Relaxed structures from a DFT study of these cases:
- the reaction benzaldehyde → C7H5O* + H* (by C-H scission) on bare W(110)
- benzaldehyde adsorbed on bare W(110)

They can include metastable forms and reference structures, such as a clean host or a free molecule. Learned potentials proposed many of the starting structures, and made any amorphous part.

A slab (C7H6OW64), relaxed in r2SCAN+rVV10 with the first 32 atoms held:
78
Lattice="10.9511 0 0 -3.6504 10.3248 0 0 0 27.5" pbc="T T F"
W 0.913 1.291 6
W 3.65 1.291 6
W 6.388 1.291 6
W 9.126 1.291 6
W 0 3.872 6
W 2.738 3.872 6
W 5.476 3.872 6
W 8.213 3.872 6
W -0.913 6.453 6
W 1.825 6.453 6
W 4.563 6.453 6
W 7.301 6.453 6
W -1.825 9.034 6
W 0.913 9.034 6
W 3.65 9.034 6
W 6.388 9.034 6
W 0 0 8.235
W 2.738 0 8.235
W 5.476 0 8.235
W 8.213 0 8.235
W -0.913 2.581 8.235
W 1.825 2.581 8.235
W 4.563 2.581 8.235
W 7.301 2.581 8.235
W -1.825 5.162 8.235
W 0.913 5.162 8.235
W 3.65 5.162 8.235
W 6.388 5.162 8.235
W -2.738 7.744 8.235
W 0 7.744 8.235
W 2.738 7.744 8.235
W 5.476 7.744 8.235
W 0.916 1.283 10.482
W 3.652 1.278 10.461
W 6.368 1.303 10.488
W 9.126 1.29 10.478
W -0.003 3.861 10.456
W 2.741 3.854 10.488
W 5.46 3.875 10.495
W 8.212 3.873 10.476
W -0.9 6.444 10.488
W 1.831 6.449 10.464
W 7.31 6.449 10.472
W 4.562 6.474 10.464
W -1.823 9.025 10.478
W 0.926 9.025 10.486
W 3.657 9.044 10.455
W 6.397 9.034 10.484
W 5.474 0.008 12.625
W 8.212 0 12.624
W -0.909 2.575 12.623
W 1.819 2.559 12.612
W 7.335 2.572 12.631
W 9.122 5.147 12.637
W 6.425 5.162 12.646
W -2.723 7.73 12.646
W 5.491 7.769 12.612
W -3.638 10.319 12.647
W -0.896 10.312 12.628
W 0.897 5.144 12.721
W 3.703 5.18 12.678
W -0.026 7.757 12.66
W 2.752 7.758 12.728
W 4.579 2.559 12.853
C 4.726 4.38 14.605
C 1.211 6.859 14.622
O 4.611 3.018 14.767
C 2.221 4.609 14.802
C 3.546 5.202 14.846
C 3.666 6.652 14.786
C 1.045 5.427 14.892
H 0.339 7.475 14.917
C 2.506 7.501 14.886
H 5.689 4.798 14.966
H 2.156 3.566 15.117
H 4.625 7.063 15.11
H 0.184 5.073 15.444
H 2.551 8.403 15.482

A slab (C7H6OW64), relaxed in r2SCAN+rVV10 with the first 32 atoms held:
78
Lattice="10.9511 0 0 -3.6504 10.3248 0 0 0 27.5" pbc="T T F"
W 0.913 1.291 6
W 3.65 1.291 6
W 6.388 1.291 6
W 9.126 1.291 6
W 0 3.872 6
W 2.738 3.872 6
W 5.476 3.872 6
W 8.213 3.872 6
W -0.913 6.453 6
W 1.825 6.453 6
W 4.563 6.453 6
W 7.301 6.453 6
W -1.825 9.034 6
W 0.913 9.034 6
W 3.65 9.034 6
W 6.388 9.034 6
W 0 0 8.235
W 2.738 0 8.235
W 5.476 0 8.235
W 8.213 0 8.235
W -0.913 2.581 8.235
W 1.825 2.581 8.235
W 4.563 2.581 8.235
W 7.301 2.581 8.235
W -1.825 5.162 8.235
W 0.913 5.162 8.235
W 3.65 5.162 8.235
W 6.388 5.162 8.235
W -2.738 7.744 8.235
W 0 7.744 8.235
W 2.738 7.744 8.235
W 5.476 7.744 8.235
W 7.304 6.485 10.441
W 0.904 1.292 10.48
W 3.642 1.274 10.462
W 6.374 1.304 10.493
W 9.11 1.311 10.482
W 2.736 3.846 10.458
W -0.013 3.872 10.477
W 5.472 3.877 10.506
W 8.196 3.888 10.498
W 1.835 6.44 10.484
W -0.907 6.451 10.476
W 4.566 6.475 10.478
W -1.817 9.036 10.475
W 0.93 9.015 10.493
W 3.662 9.044 10.461
W 6.397 9.058 10.45
W 8.168 0.025 12.613
W 1.816 2.547 12.601
W 10.003 2.596 12.646
W 3.597 5.078 12.639
W -1.815 5.178 12.64
W 0.887 5.16 12.644
W -2.724 7.75 12.602
W -0.917 10.322 12.636
W 1.812 10.276 12.623
W 7.275 10.319 12.618
W 4.532 2.538 12.708
W 7.274 2.547 12.726
W 6.415 5.257 12.713
W 5.46 7.744 12.671
W -0.026 7.752 12.65
W 2.768 7.74 12.836
O 5.902 2.91 14.344
C 6.197 4.258 14.674
C 5.08 5.205 14.721
C 2.667 5.822 14.704
C 5.461 6.628 14.741
C 3.705 4.819 14.84
C 4.373 7.63 14.779
C 2.962 7.247 14.932
H 1.665 5.5 15.02
H 3.455 3.844 15.244
H 6.343 6.875 15.326
H 4.637 8.559 15.275
H 6.951 4.324 15.456
H 2.357 7.789 15.652

A slab (C7H6OW64), relaxed in r2SCAN+rVV10 with the first 32 atoms held:
78
Lattice="10.9511 0 0 -3.6504 10.3248 0 0 0 27.5" pbc="T T F"
W 0.913 1.291 6
W 3.65 1.291 6
W 6.388 1.291 6
W 9.126 1.291 6
W 0 3.872 6
W 2.738 3.872 6
W 5.476 3.872 6
W 8.213 3.872 6
W -0.913 6.453 6
W 1.825 6.453 6
W 4.563 6.453 6
W 7.301 6.453 6
W -1.825 9.034 6
W 0.913 9.034 6
W 3.65 9.034 6
W 6.388 9.034 6
W 0 0 8.235
W 2.738 0 8.235
W 5.476 0 8.235
W 8.213 0 8.235
W -0.913 2.581 8.235
W 1.825 2.581 8.235
W 4.563 2.581 8.235
W 7.301 2.581 8.235
W -1.825 5.162 8.235
W 0.913 5.162 8.235
W 3.65 5.162 8.235
W 6.388 5.162 8.235
W -2.738 7.744 8.235
W 0 7.744 8.235
W 2.738 7.744 8.235
W 5.476 7.744 8.235
W 0.919 1.284 10.469
W 3.657 1.289 10.471
W 6.39 1.294 10.482
W 9.128 1.287 10.484
W -0.029 3.864 10.458
W 2.728 3.871 10.477
W 5.462 3.879 10.48
W 8.207 3.868 10.466
W 7.316 6.439 10.479
W -0.906 6.45 10.475
W 1.826 6.453 10.506
W 4.554 6.453 10.486
W -1.813 9.027 10.475
W 0.933 9.035 10.471
W 3.654 9.041 10.475
W 6.393 9.033 10.469
W 0.018 0.005 12.64
W 2.758 0.012 12.631
W 5.5 0.006 12.623
W 8.221 -0.001 12.638
W 1.828 2.536 12.617
W 4.554 2.594 12.636
W 7.305 2.593 12.633
W 10.032 2.557 12.604
W 6.388 5.168 12.618
W 5.522 7.756 12.604
W 8.181 7.769 12.64
W 0.903 5.088 12.681
W 3.679 5.185 12.74
W 0.056 7.813 12.708
W 2.737 7.771 12.706
W -1.823 5.164 12.775
O 3.17 6.35 14.412
C 2.141 5.428 14.643
C -1.78 7.017 14.652
C 0.802 5.968 14.8
C -0.329 5.055 14.862
C -1.669 5.588 14.938
C 0.631 7.4 14.947
H 8.171 7.444 14.87
C -0.674 7.927 14.924
H -0.151 4.057 15.249
H 2.445 4.621 15.306
H -0.889 8.914 15.317
H 1.452 7.972 15.363
H 8.543 5.101 15.561

A slab (C7H6OW64), relaxed in r2SCAN+rVV10 with the first 32 atoms held:
78
Lattice="10.9511 0 0 -3.6504 10.3248 0 0 0 27.5" pbc="T T F"
W 0.913 1.291 6
W 3.65 1.291 6
W 6.388 1.291 6
W 9.126 1.291 6
W 0 3.872 6
W 2.738 3.872 6
W 5.476 3.872 6
W 8.213 3.872 6
W -0.913 6.453 6
W 1.825 6.453 6
W 4.563 6.453 6
W 7.301 6.453 6
W -1.825 9.034 6
W 0.913 9.034 6
W 3.65 9.034 6
W 6.388 9.034 6
W 0 0 8.235
W 2.738 0 8.235
W 5.476 0 8.235
W 8.213 0 8.235
W -0.913 2.581 8.235
W 1.825 2.581 8.235
W 4.563 2.581 8.235
W 7.301 2.581 8.235
W -1.825 5.162 8.235
W 0.913 5.162 8.235
W 3.65 5.162 8.235
W 6.388 5.162 8.235
W -2.738 7.744 8.235
W 0 7.744 8.235
W 2.738 7.744 8.235
W 5.476 7.744 8.235
W 0.918 1.307 10.463
W 3.647 1.293 10.476
W 6.387 1.294 10.468
W 9.14 1.284 10.498
W -0.006 3.872 10.483
W 2.732 3.866 10.466
W 5.459 3.875 10.487
W 8.21 3.871 10.468
W 1.824 6.436 10.474
W 4.538 6.447 10.472
W -0.914 6.456 10.46
W 7.289 6.458 10.478
W 0.923 9.026 10.479
W 3.662 9.029 10.487
W -1.841 9.055 10.481
W 6.402 9.057 10.47
W 2.726 0.002 12.626
W 5.447 0.027 12.631
W 8.141 0.028 12.632
W -0.911 2.578 12.64
W 1.823 2.589 12.623
W 4.561 2.583 12.64
W 7.293 2.599 12.642
W 0.896 5.17 12.624
W 9.108 5.171 12.635
W -2.718 7.699 12.623
W -0.027 7.748 12.625
W 3.64 5.179 12.743
W 6.433 5.15 12.65
W 5.478 7.754 12.669
W 10.939 0.015 12.825
W 2.679 7.761 12.776
C 6.876 8.398 14.46
C 5.491 6.284 14.603
C 4.394 8.489 14.722
O 6.992 9.749 14.701
C 5.611 7.726 14.826
H 7.789 7.813 14.781
C 4.218 5.598 14.881
H 6.4 5.698 14.86
C 3.034 6.407 14.93
C 3.083 7.858 14.925
H 4.46 9.554 14.986
H 2.136 5.959 15.343
H 4.249 4.694 15.478
H 2.343 8.391 15.511

A slab (C7H6OW64), relaxed in r2SCAN+rVV10 with the first 32 atoms held:
78
Lattice="10.9511 0 0 -3.6504 10.3248 0 0 0 27.5" pbc="T T F"
W 0.913 1.291 6
W 3.65 1.291 6
W 6.388 1.291 6
W 9.126 1.291 6
W 0 3.872 6
W 2.738 3.872 6
W 5.476 3.872 6
W 8.213 3.872 6
W -0.913 6.453 6
W 1.825 6.453 6
W 4.563 6.453 6
W 7.301 6.453 6
W -1.825 9.034 6
W 0.913 9.034 6
W 3.65 9.034 6
W 6.388 9.034 6
W 0 0 8.235
W 2.738 0 8.235
W 5.476 0 8.235
W 8.213 0 8.235
W -0.913 2.581 8.235
W 1.825 2.581 8.235
W 4.563 2.581 8.235
W 7.301 2.581 8.235
W -1.825 5.162 8.235
W 0.913 5.162 8.235
W 3.65 5.162 8.235
W 6.388 5.162 8.235
W -2.738 7.744 8.235
W 0 7.744 8.235
W 2.738 7.744 8.235
W 5.476 7.744 8.235
W 0.916 1.284 10.478
W 3.666 1.28 10.477
W 6.403 1.283 10.483
W 9.127 1.302 10.468
W -0.004 3.871 10.481
W 2.728 3.852 10.452
W 5.454 3.889 10.483
W 8.201 3.878 10.476
W 1.838 6.429 10.475
W -0.918 6.453 10.469
W 4.545 6.456 10.505
W 7.283 6.464 10.487
W -1.822 9.036 10.457
W 0.923 9.029 10.478
W 3.657 9.038 10.481
W 6.383 9.06 10.463
W 0.031 0.013 12.602
W -0.908 2.595 12.627
W 1.824 2.576 12.622
W 4.573 2.574 12.609
W 7.295 2.639 12.61
W 0.917 5.147 12.618
W 9.118 5.177 12.641
W -0.038 7.72 12.606
W -2.719 7.767 12.626
W -0.903 10.309 12.634
W 6.436 5.212 12.664
W 2.688 7.738 12.704
W 5.495 7.741 12.712
W 1.828 10.314 12.707
W 8.24 0.037 12.766
W 3.626 5.11 12.789
O 4.136 5.344 14.665
C 5.059 6.385 14.664
C 4.406 7.699 14.788
C 2.307 9.035 14.806
C 3.097 10.259 14.817
C 2.958 7.744 14.881
C 5.182 8.914 14.858
C 4.532 10.193 14.983
H 6.275 0.832 15.201
H 6.21 8.85 15.197
H 1.307 9.087 15.22
H 5.914 6.194 15.321
H 2.461 6.928 15.388
H 8.687 0.667 15.507

A slab (C7H6OW64), relaxed in r2SCAN+rVV10 with the first 32 atoms held:
78
Lattice="10.9511 0 0 -3.6504 10.3248 0 0 0 27.5" pbc="T T F"
W 0.913 1.291 6
W 3.65 1.291 6
W 6.388 1.291 6
W 9.126 1.291 6
W 0 3.872 6
W 2.738 3.872 6
W 5.476 3.872 6
W 8.213 3.872 6
W -0.913 6.453 6
W 1.825 6.453 6
W 4.563 6.453 6
W 7.301 6.453 6
W -1.825 9.034 6
W 0.913 9.034 6
W 3.65 9.034 6
W 6.388 9.034 6
W 0 0 8.235
W 2.738 0 8.235
W 5.476 0 8.235
W 8.213 0 8.235
W -0.913 2.581 8.235
W 1.825 2.581 8.235
W 4.563 2.581 8.235
W 7.301 2.581 8.235
W -1.825 5.162 8.235
W 0.913 5.162 8.235
W 3.65 5.162 8.235
W 6.388 5.162 8.235
W -2.738 7.744 8.235
W 0 7.744 8.235
W 2.738 7.744 8.235
W 5.476 7.744 8.235
W 0.916 1.31 10.463
W 3.646 1.296 10.472
W 6.387 1.295 10.467
W 9.138 1.283 10.494
W -0.004 3.874 10.479
W 2.731 3.867 10.466
W 5.456 3.873 10.484
W 8.21 3.871 10.465
W 1.824 6.438 10.476
W 4.534 6.442 10.462
W -0.916 6.459 10.468
W 7.29 6.456 10.474
W 0.923 9.025 10.481
W 3.656 9.031 10.48
W -1.841 9.055 10.498
W 6.413 9.052 10.483
W 2.731 0.029 12.641
W 5.458 0.023 12.629
W 8.137 0.025 12.641
W 1.818 2.587 12.622
W 4.552 2.584 12.634
W 7.292 2.595 12.639
W 10.037 2.579 12.639
W 0.895 5.176 12.622
W 6.443 5.154 12.633
W 9.112 5.171 12.636
W -0.005 7.743 12.642
W 5.454 7.759 12.617
W 3.641 5.178 12.746
W 8.222 7.677 12.733
W 10.927 0.046 12.812
W 2.68 7.764 12.789
H -1.269 8.657 13.745
C 6.957 8.339 14.321
C 5.521 6.278 14.546
O 7.075 9.673 14.644
C 4.474 8.494 14.69
H 6.435 5.679 14.777
C 5.701 7.713 14.763
C 4.25 5.613 14.873
C 3.157 7.883 14.939
C 3.082 6.439 14.964
H 4.556 9.56 14.957
H 2.185 6.005 15.391
H 4.286 4.706 15.464
H 2.428 8.435 15.522
